Relaxed structures: P213 ZrOS(110) on P63/mmc WSe2(0001)

2 cells of ZrOS(110) on 10 of WSe2(0001), with [001] along [1-100]; the film is strained by +2.2% and +0.1% in the plane and −0.9% along its normal. The learned potential PET-MAD placed the film on the substrate, for up to three pairs of terminations. DFT then relaxed up to 6 Å on each side of the interface, with the rest of the substrate held and the rest of the film rigid, and the same atoms of each slab alone.

The interface (40 O, 40 S, 80 Se, 40 W and 40 Zr atoms), relaxed in r2SCAN+rVV10:
240
Lattice="0 5.7146 0 -16.4966 0 0 0 0 60.48" pbc="T T F"
Se -14.841 0.946 7.63
Se -11.541 0.946 7.63
Se -8.242 0.946 7.63
Se -4.942 0.946 7.63
Se -1.643 0.946 7.63
Se -16.49 3.803 7.63
Se -13.191 3.803 7.63
Se -9.892 3.803 7.63
Se -6.592 3.803 7.63
Se -3.293 3.803 7.63
W -16.493 1.898 9.293
W -13.194 1.898 9.293
W -9.894 1.898 9.293
W -6.595 1.898 9.293
W -3.296 1.898 9.293
W -14.843 4.755 9.293
W -11.544 4.755 9.293
W -8.245 4.755 9.293
W -4.945 4.755 9.293
W -1.646 4.755 9.293
Se -14.843 0.945 10.954
Se -11.544 0.945 10.954
Se -8.245 0.945 10.954
Se -4.945 0.945 10.954
Se -1.646 0.945 10.954
Se -16.493 3.803 10.954
Se -13.193 3.803 10.954
Se -9.894 3.803 10.954
Se -6.595 3.803 10.954
Se -3.296 3.803 10.954
Se -13.197 1.905 14.27
Se -9.898 1.905 14.27
Se -6.599 1.905 14.27
Se -3.299 1.905 14.27
Se 0 1.905 14.27
Se -14.847 4.762 14.27
Se -11.548 4.762 14.27
Se -8.248 4.762 14.27
Se -4.949 4.762 14.27
Se -1.65 4.762 14.27
W -14.847 0.952 15.936
W -11.548 0.952 15.936
W -8.248 0.952 15.936
W -4.949 0.952 15.936
W -1.65 0.952 15.936
W -13.197 3.81 15.936
W -9.898 3.81 15.936
W -6.599 3.81 15.936
W -3.299 3.81 15.936
W 0 3.81 15.936
Se -13.197 1.905 17.602
Se -9.898 1.905 17.602
Se -6.599 1.905 17.602
Se -3.299 1.905 17.602
Se 0 1.905 17.602
Se -14.847 4.762 17.602
Se -11.548 4.762 17.602
Se -8.248 4.762 17.602
Se -4.949 4.762 17.602
Se -1.65 4.762 17.602
Se -14.847 0.952 20.811
Se -11.548 0.952 20.811
Se -8.248 0.952 20.811
Se -4.949 0.952 20.811
Se -1.65 0.952 20.811
Se -13.197 3.81 20.811
Se -9.898 3.81 20.811
Se -6.599 3.81 20.811
Se -3.299 3.81 20.811
Se 0 3.81 20.811
W -13.197 1.905 22.478
W -9.898 1.905 22.478
W -6.599 1.905 22.478
W -3.299 1.905 22.478
W 0 1.905 22.478
W -14.847 4.762 22.478
W -11.548 4.762 22.478
W -8.248 4.762 22.478
W -4.949 4.762 22.478
W -1.65 4.762 22.478
Se -14.847 0.952 24.144
Se -11.548 0.952 24.144
Se -8.248 0.952 24.144
Se -4.949 0.952 24.144
Se -1.65 0.952 24.144
Se -13.197 3.81 24.144
Se -9.898 3.81 24.144
Se -6.599 3.81 24.144
Se -3.299 3.81 24.144
Se 0 3.81 24.144
Se -13.225 1.898 27.402
Se -9.923 1.921 27.398
Se -6.617 1.927 27.385
Se -3.316 1.914 27.404
Se -0.022 1.896 27.417
Se -14.875 4.77 27.396
Se -11.57 4.775 27.389
Se -8.278 4.787 27.383
Se -4.959 4.787 27.383
Se -1.669 4.771 27.4
W -13.219 3.813 29.049
W -6.618 3.848 29.037
W -14.867 0.945 29.087
W -11.565 0.957 29.066
W -8.268 0.973 29.054
W -4.972 0.968 29.063
W -1.679 0.954 29.079
W -9.921 3.829 29.058
W -3.325 3.822 29.062
W -0.022 3.809 29.062
Se -13.203 1.921 30.728
Se -9.909 1.923 30.736
Se -3.336 1.922 30.744
Se -6.622 1.96 30.689
Se -14.864 4.738 30.726
Se -11.58 4.763 30.721
Se -8.268 4.782 30.721
Se -4.973 4.777 30.728
Se -1.669 4.754 30.724
Se -0.033 1.904 30.752
S -6.346 0.61 33.544
S -14.563 0.681 33.564
S -10.788 5.448 34.021
S -2.542 5.468 34.008
O -13.417 3.434 34.237
O -5.178 3.397 34.234
Zr -0.429 1.021 34.438
Zr -8.694 0.99 34.466
Zr -12.269 1.925 34.786
Zr -4.006 1.911 34.78
O -10.191 2.499 34.779
O -1.93 2.515 34.768
Zr -14.256 4.707 35.489
Zr -6.008 4.681 35.489
O -16.384 5.126 35.454
O -8.137 5.11 35.488
O -4.789 0.592 36.141
O -13.031 0.598 36.15
S -7.499 2.44 36.205
S -15.747 2.456 36.203
Zr -9.685 3.926 36.169
Zr -1.431 3.942 36.161
S -12.232 3.388 36.881
S -3.975 3.383 36.873
S -10.203 0.557 37.47
S -1.954 0.56 37.468
Zr -12.864 1.077 38.174
Zr -4.617 1.074 38.167
O -9.422 3.461 38.185
O -1.172 3.466 38.18
S -14.977 5.308 38.156
S -6.725 5.304 38.16
Zr -16.363 1.905 38.749
Zr -8.111 1.902 38.75
O -14.323 2.377 38.926
O -6.075 2.377 38.926
O -12.256 5.236 39.404
O -4.008 5.236 39.404
Zr -10.212 4.758 39.594
Zr -1.964 4.758 39.594
O -8.919 0.6 40.156
O -0.671 0.6 40.156
S -11.592 2.456 40.16
S -3.343 2.456 40.16
Zr -13.728 3.949 40.155
Zr -5.479 3.949 40.155
S -16.378 3.396 40.824
S -8.13 3.396 40.824
S -14.331 0.533 41.499
S -6.083 0.533 41.499
Zr -8.726 1.092 42.169
Zr -0.477 1.092 42.169
O -13.542 3.452 42.169
O -5.293 3.452 42.169
S -10.86 5.314 42.166
S -2.611 5.314 42.166
Zr -12.246 1.902 42.732
Zr -3.997 1.902 42.732
O -10.199 2.377 42.926
O -1.951 2.377 42.926
O -16.38 5.236 43.403
O -8.132 5.236 43.403
Zr -14.336 4.758 43.594
Zr -6.088 4.758 43.594
O -13.043 0.6 44.156
O -4.795 0.6 44.156
S -15.716 2.456 44.159
S -7.468 2.456 44.159
Zr -9.604 3.949 44.155
Zr -1.355 3.949 44.155
S -12.254 3.396 44.824
S -4.006 3.396 44.824
S -10.207 0.533 45.498
S -1.958 0.533 45.498
Zr -12.85 1.092 46.169
Zr -4.601 1.092 46.169
O -9.418 3.452 46.168
O -1.169 3.452 46.168
S -14.984 5.314 46.166
S -6.736 5.314 46.166
Zr -16.37 1.902 46.732
Zr -8.122 1.902 46.732
O -14.323 2.377 46.926
O -6.075 2.377 46.926
O -12.256 5.236 47.403
O -4.008 5.236 47.403
Zr -10.212 4.758 47.593
Zr -1.964 4.758 47.593
O -8.903 0.605 48.146
O -0.655 0.605 48.146
S -11.605 2.448 48.166
S -3.356 2.448 48.166
Zr -13.702 3.93 48.156
Zr -5.454 3.93 48.156
S -16.368 3.423 48.864
S -8.12 3.423 48.864
S -14.352 0.535 49.456
S -6.104 0.535 49.456
S -10.832 5.323 50.115
S -2.584 5.323 50.115
Zr -8.65 1.093 50.156
Zr -0.402 1.093 50.156
O -13.527 3.463 50.205
O -5.278 3.463 50.205
O -10.2 2.266 50.843
O -1.952 2.266 50.843
Zr -12.318 1.858 50.865
Zr -4.07 1.858 50.865
Zr -14.337 4.794 51.54
Zr -6.089 4.794 51.54
O -16.406 5.404 51.564
O -8.158 5.404 51.564
Zr -9.646 3.881 51.855
Zr -1.398 3.881 51.855
O -13.162 0.551 52.091
O -4.914 0.551 52.091
S -15.804 2.646 52.375
S -7.556 2.646 52.375
S -11.936 3.482 52.878
S -3.688 3.482 52.878

The strained slab of P213 ZrOS(110) alone (40 O, 40 S and 40 Zr atoms), relaxed in r2SCAN+rVV10:
120
Lattice="0 5.7146 0 -16.4966 0 0 0 0 33.6" pbc="T T F"
S -14.652 0.597 7.106
S -6.404 0.596 7.106
S -10.784 5.439 7.604
S -2.535 5.439 7.603
O -13.421 3.37 7.869
O -5.172 3.37 7.869
Zr -8.683 0.957 8.11
Zr -0.434 0.958 8.11
Zr -12.254 1.885 8.416
Zr -4.005 1.885 8.416
O -10.189 2.481 8.418
O -1.941 2.481 8.418
Zr -14.264 4.666 9.09
Zr -6.015 4.666 9.09
O -16.386 5.083 9.135
O -8.138 5.082 9.136
O -13.051 0.562 9.759
O -4.802 0.562 9.759
S -15.743 2.418 9.845
S -7.495 2.418 9.845
Zr -9.689 3.895 9.805
Zr -1.44 3.896 9.806
S -12.236 3.353 10.512
S -3.987 3.353 10.512
S -10.213 0.524 11.102
S -1.965 0.524 11.102
Zr -12.872 1.037 11.797
Zr -4.623 1.037 11.797
O -9.425 3.426 11.821
O -1.177 3.426 11.821
S -14.975 5.272 11.792
S -6.727 5.272 11.792
Zr -16.361 1.866 12.383
Zr -8.113 1.866 12.383
O -14.327 2.34 12.561
O -6.079 2.34 12.561
O -12.26 5.199 13.038
O -4.012 5.199 13.038
Zr -10.216 4.721 13.228
Zr -1.968 4.721 13.228
O -8.923 0.563 13.79
O -0.675 0.563 13.79
S -11.596 2.419 13.794
S -3.348 2.419 13.794
Zr -13.732 3.912 13.789
Zr -5.484 3.912 13.789
S -16.383 3.359 14.459
S -8.134 3.359 14.459
S -14.335 0.496 15.133
S -6.087 0.496 15.133
Zr -8.73 1.055 15.803
Zr -0.481 1.055 15.803
O -13.546 3.415 15.803
O -5.298 3.415 15.803
S -10.864 5.277 15.8
S -2.615 5.277 15.8
Zr -12.25 1.865 16.366
Zr -4.002 1.865 16.366
O -10.203 2.34 16.56
O -1.955 2.34 16.56
O -16.384 5.199 17.038
O -8.136 5.199 17.038
Zr -14.34 4.721 17.228
Zr -6.092 4.721 17.228
O -13.047 0.563 17.79
O -4.799 0.563 17.79
S -15.72 2.419 17.794
S -7.472 2.419 17.794
Zr -9.608 3.912 17.789
Zr -1.36 3.912 17.789
S -12.258 3.359 18.458
S -4.01 3.359 18.458
S -10.211 0.496 19.133
S -1.963 0.496 19.133
Zr -12.854 1.055 19.803
Zr -4.606 1.055 19.803
O -9.422 3.415 19.802
O -1.174 3.415 19.802
S -14.988 5.277 19.8
S -6.74 5.277 19.8
Zr -16.374 1.865 20.366
Zr -8.126 1.865 20.366
O -14.327 2.34 20.56
O -6.079 2.34 20.56
O -12.26 5.199 21.037
O -4.012 5.199 21.037
Zr -10.216 4.721 21.228
Zr -1.968 4.721 21.228
O -8.907 0.568 21.78
O -0.659 0.568 21.78
S -11.609 2.411 21.8
S -3.361 2.411 21.8
Zr -13.707 3.893 21.791
Zr -5.458 3.893 21.791
S -16.372 3.385 22.498
S -8.124 3.385 22.498
S -14.356 0.498 23.09
S -6.108 0.498 23.09
S -10.837 5.286 23.75
S -2.588 5.286 23.75
Zr -8.654 1.056 23.79
Zr -0.406 1.056 23.79
O -13.531 3.426 23.839
O -5.282 3.426 23.839
Zr -12.322 1.821 24.499
Zr -4.074 1.821 24.499
O -10.204 2.229 24.477
O -1.956 2.229 24.477
Zr -14.341 4.757 25.175
Zr -6.093 4.757 25.175
O -16.41 5.367 25.198
O -8.162 5.367 25.198
Zr -9.651 3.844 25.49
Zr -1.402 3.844 25.49
O -13.167 0.514 25.725
O -4.918 0.514 25.725
S -15.808 2.609 26.009
S -7.56 2.609 26.009
S -11.94 3.445 26.512
S -3.692 3.445 26.512
